Relaxed structures: R-3m RbSmS2(10-11) on Fm-3m NaCl(100)

4 cells of RbSmS2(10-11) on 8 of NaCl(100), with [01-1-1] along [011]; the film is strained by −0.9% and −2.7% in the plane and +1.7% along its normal. The learned potential PET-MAD placed the film on the substrate, for up to three pairs of terminations. DFT then relaxed up to 6 Å on each side of the interface, with the rest of the substrate held and the rest of the film rigid, and the same atoms of each slab alone.

The interface (56 Cl, 56 Na, 24 Rb, 48 S and 24 Sm atoms), relaxed in r2SCAN+rVV10:
208
Lattice="-7.8509 0 0 -3.9255 -15.7018 0 0 0 53.76" pbc="T T F"
Cl -9.811 -13.742 6.712
Cl -5.885 -13.742 6.712
Cl -9.811 -9.816 6.712
Cl -5.885 -9.816 6.712
Cl -5.885 -5.891 6.712
Cl -1.96 -5.891 6.712
Cl -5.885 -1.965 6.712
Cl -1.96 -1.965 6.712
Na -7.848 -11.777 6.818
Na -3.922 -11.777 6.818
Na -7.848 -7.852 6.818
Na -3.922 -7.852 6.818
Na -7.848 -3.926 6.818
Na -3.922 -3.926 6.818
Na -7.848 -0.001 6.818
Na -3.922 -0.001 6.818
Na -9.803 -13.734 9.526
Na -5.877 -13.734 9.526
Na -9.803 -9.809 9.526
Na -5.877 -9.809 9.526
Na -5.877 -5.883 9.526
Na -1.952 -5.883 9.526
Na -5.877 -1.958 9.526
Na -1.952 -1.958 9.526
Cl -7.848 -11.777 9.557
Cl -3.923 -11.777 9.557
Cl -7.848 -7.851 9.557
Cl -3.923 -7.851 9.557
Cl -7.848 -3.926 9.557
Cl -3.923 -3.926 9.557
Cl -7.848 -0.001 9.557
Cl -3.923 -0.001 9.557
Cl -9.814 -13.739 12.324
Cl -5.888 -13.739 12.324
Na -7.851 -11.776 12.324
Na -3.926 -11.776 12.324
Cl -9.814 -9.814 12.324
Cl -5.888 -9.814 12.324
Na -7.851 -7.851 12.324
Na -3.926 -7.851 12.324
Cl -5.888 -5.888 12.324
Cl -1.963 -5.888 12.324
Na -7.851 -3.925 12.324
Na -3.925 -3.925 12.324
Cl -5.888 -1.963 12.324
Cl -1.963 -1.963 12.324
Na -3.926 0 12.324
Na 0 0 12.324
Na -9.814 -13.739 15.1
Na -5.888 -13.739 15.1
Cl -7.851 -11.776 15.1
Cl -3.926 -11.776 15.1
Na -9.814 -9.814 15.1
Na -5.888 -9.814 15.1
Cl -7.851 -7.851 15.1
Cl -3.926 -7.851 15.1
Na -5.888 -5.888 15.1
Na -1.963 -5.888 15.1
Cl -7.851 -3.925 15.1
Cl -3.925 -3.925 15.1
Na -5.888 -1.963 15.1
Na -1.963 -1.963 15.1
Cl -3.925 0 15.1
Cl 0 0 15.1
Cl -9.814 -13.739 17.876
Cl -5.888 -13.739 17.876
Na -7.851 -11.776 17.876
Na -3.926 -11.776 17.876
Cl -9.814 -9.814 17.876
Cl -5.888 -9.814 17.876
Na -7.851 -7.851 17.876
Na -3.926 -7.851 17.876
Cl -5.888 -5.888 17.876
Cl -1.963 -5.888 17.876
Na -7.851 -3.925 17.876
Na -3.925 -3.925 17.876
Cl -5.888 -1.963 17.876
Cl -1.963 -1.963 17.876
Na -3.926 0 17.876
Na 0 0 17.876
Cl -7.91 -7.9 20.524
Cl -7.849 -15.671 20.586
Na -9.823 -13.743 20.579
Na -5.841 -13.72 20.602
Na -9.861 -9.826 20.601
Na -5.854 -9.844 20.639
Na -5.892 -5.884 20.635
Cl -11.716 -15.689 20.728
Cl -3.858 -11.785 20.744
Cl -3.9 -7.872 20.721
Na -1.978 -5.856 20.735
Cl -7.864 -3.93 20.688
Cl -3.911 -3.918 20.679
Na -5.902 -2.008 20.664
Cl -7.919 -11.79 20.759
Na -1.915 -1.975 20.775
Na -7.906 -7.987 23.084
Cl -5.751 -13.762 23.239
Na -3.872 -0.02 23.207
Cl -5.962 -9.845 23.301
Cl -6.062 -5.981 23.295
Cl -5.746 -1.922 23.392
Na -4.032 -4.003 23.509
Cl -2.035 -5.913 23.605
Cl -1.981 -1.92 23.635
Na -7.76 -11.735 23.658
Na -4.13 -7.872 23.813
Na -7.662 -0.08 23.774
Na -3.998 -11.694 23.9
Na -7.706 -3.797 23.945
Cl -9.782 -9.715 24.297
Cl -9.311 -13.772 24.535
Rb -8.035 -7.024 25.943
Rb -6.275 -14.821 26.023
S -5.142 -8.18 26.457
S -6.293 -4.363 26.508
S -4.437 -12.183 26.578
S -7.391 -0.446 26.582
Sm -10.282 -13.794 27.473
Sm -3.351 -9.887 27.532
Sm -5.483 -2.048 27.642
Sm -4.367 -5.911 27.678
S -8.136 -15.359 28.45
S -9.048 -11.428 28.391
S -3.21 -3.503 28.433
S -2.137 -7.456 28.462
Rb -7.158 -8.898 29.111
Rb -6.239 -12.703 29.218
Rb -8.227 -4.813 29.183
Rb -1.353 -0.979 29.223
S -11.244 -14.055 30.095
S -4.342 -10.123 30.092
S -5.375 -6.22 30.149
S -6.365 -2.292 30.176
Sm -10.055 -11.682 31.015
Sm -9.101 -15.581 31.061
Sm -3.17 -7.758 31.062
Sm -4.164 -3.813 31.069
S -7.971 -13.253 32.01
S -8.952 -9.327 32.01
S -2.083 -5.402 32.01
S -3.064 -1.476 32.01
Rb -5.109 -14.497 32.844
Rb -6.091 -10.572 32.844
Rb -7.072 -6.646 32.844
Rb -8.054 -2.721 32.844
S -3.228 -11.817 33.675
S -4.209 -7.892 33.675
S -5.191 -3.966 33.675
S -6.172 -0.041 33.675
Sm -9.014 -13.448 34.642
Sm -9.996 -9.522 34.642
Sm -3.126 -5.597 34.642
Sm -4.107 -1.671 34.642
S -6.952 -15.075 35.611
S -7.934 -11.149 35.611
S -8.915 -7.224 35.611
S -2.046 -3.298 35.611
Rb -5.072 -12.394 36.445
Rb -6.054 -8.468 36.445
Rb -7.035 -4.543 36.445
Rb -0.165 -0.617 36.445
S -10.06 -13.639 37.276
S -3.191 -9.714 37.276
S -4.172 -5.788 37.276
S -5.153 -1.863 37.276
Sm -7.996 -15.27 38.244
Sm -8.977 -11.344 38.244
Sm -2.108 -7.419 38.244
Sm -3.089 -3.493 38.244
S -6.915 -12.971 39.213
S -7.896 -9.046 39.213
S -8.878 -5.12 39.213
S -2.008 -1.195 39.213
Rb -4.053 -14.215 40.046
Rb -5.035 -10.29 40.046
Rb -6.016 -6.365 40.046
Rb -6.997 -2.439 40.046
S -9.041 -15.461 40.878
S -10.023 -11.536 40.878
S -3.153 -7.61 40.878
S -4.135 -3.685 40.878
Sm -7.985 -13.132 41.785
Sm -8.944 -9.206 41.774
Sm -2.096 -5.281 41.785
Sm -3.056 -1.355 41.774
S -5.83 -14.663 42.626
S -6.813 -10.762 42.64
S -7.793 -6.812 42.626
S -0.925 -2.912 42.64
Rb -4.906 -8.182 43.65
Rb -6.869 -0.331 43.65
Rb -3.958 -12.013 43.698
Rb -5.921 -4.162 43.698
S -9.891 -9.471 44.34
S -4.003 -1.62 44.34
S -8.98 -13.389 44.402
S -3.092 -5.538 44.402
Sm -6.761 -14.932 45.08
Sm -7.693 -10.969 45.129
Sm -8.724 -7.081 45.08
Sm -1.805 -3.119 45.129
S -5.97 -12.67 46.243
S -6.908 -8.671 46.2
S -7.933 -4.819 46.243
S -1.02 -0.82 46.2
Rb -11.125 -14.031 47.241
Rb -5.237 -6.181 47.241

The strained slab of R-3m RbSmS2(10-11) alone (24 Rb, 48 S and 24 Sm atoms), relaxed in r2SCAN+rVV10:
96
Lattice="-7.8509 0 0 -3.9255 -15.7018 0 0 0 35.84" pbc="T T F"
Rb -6.078 -14.758 7.011
Rb -8.043 -6.906 7.012
S -4.395 -12.254 8.017
S -5.329 -8.256 7.966
S -6.359 -4.403 8.018
S -7.29 -0.405 7.965
Sm -3.548 -9.941 9.112
Sm -5.51 -2.09 9.112
Sm -10.372 -13.83 9.152
Sm -4.485 -5.98 9.152
S -8.103 -15.363 9.856
S -9.155 -11.424 9.925
S -2.216 -7.513 9.856
S -3.266 -3.574 9.925
Rb -7.27 -8.89 10.608
Rb -1.381 -1.04 10.608
Rb -6.319 -12.732 10.654
Rb -8.282 -4.881 10.656
S -4.448 -10.159 11.649
S -6.41 -2.308 11.649
S -11.319 -14.11 11.658
S -5.431 -6.259 11.659
Sm -9.111 -15.626 12.536
Sm -10.112 -11.702 12.54
Sm -3.223 -7.775 12.536
Sm -4.224 -3.851 12.54
S -8.029 -13.285 13.495
S -9.011 -9.359 13.495
S -2.141 -5.434 13.495
S -3.122 -1.508 13.495
Rb -5.168 -14.529 14.328
Rb -6.149 -10.604 14.328
Rb -7.13 -6.678 14.328
Rb -8.112 -2.753 14.328
S -3.286 -11.85 15.16
S -4.267 -7.924 15.16
S -5.249 -3.999 15.16
S -6.23 -0.073 15.16
Sm -9.072 -13.48 16.127
Sm -10.054 -9.555 16.127
Sm -3.184 -5.629 16.127
Sm -4.166 -1.704 16.127
S -7.011 -15.107 17.096
S -7.992 -11.181 17.096
S -8.973 -7.256 17.096
S -2.104 -3.33 17.096
Rb -5.13 -12.426 17.93
Rb -6.112 -8.5 17.93
Rb -7.093 -4.575 17.93
Rb -0.223 -0.649 17.93
S -10.118 -13.671 18.761
S -3.249 -9.746 18.761
S -4.23 -5.821 18.761
S -5.211 -1.895 18.761
Sm -8.054 -15.302 19.728
Sm -9.035 -11.377 19.728
Sm -2.166 -7.451 19.728
Sm -3.147 -3.526 19.728
S -6.973 -13.003 20.697
S -7.955 -9.078 20.697
S -8.936 -5.152 20.697
S -2.066 -1.227 20.697
Rb -4.112 -14.248 21.531
Rb -5.093 -10.322 21.531
Rb -6.074 -6.397 21.531
Rb -7.056 -2.471 21.531
S -9.1 -15.493 22.362
S -10.081 -11.568 22.362
S -3.211 -7.642 22.362
S -4.193 -3.717 22.362
Sm -8.043 -13.164 23.27
Sm -9.002 -9.238 23.259
Sm -2.154 -5.313 23.27
Sm -3.114 -1.387 23.259
S -5.888 -14.696 24.111
S -6.871 -10.795 24.125
S -7.851 -6.845 24.111
S -0.983 -2.944 24.125
Rb -4.964 -8.214 25.134
Rb -6.927 -0.363 25.134
Rb -4.016 -12.045 25.183
Rb -5.979 -4.194 25.183
S -9.949 -9.503 25.825
S -4.061 -1.652 25.825
S -9.038 -13.421 25.887
S -3.15 -5.571 25.887
Sm -6.819 -14.964 26.564
Sm -7.751 -11.002 26.613
Sm -8.782 -7.113 26.564
Sm -1.863 -3.151 26.613
S -6.028 -12.702 27.728
S -6.966 -8.703 27.684
S -7.991 -4.851 27.728
S -1.078 -0.852 27.684
Rb -11.183 -14.064 28.726
Rb -5.295 -6.213 28.726
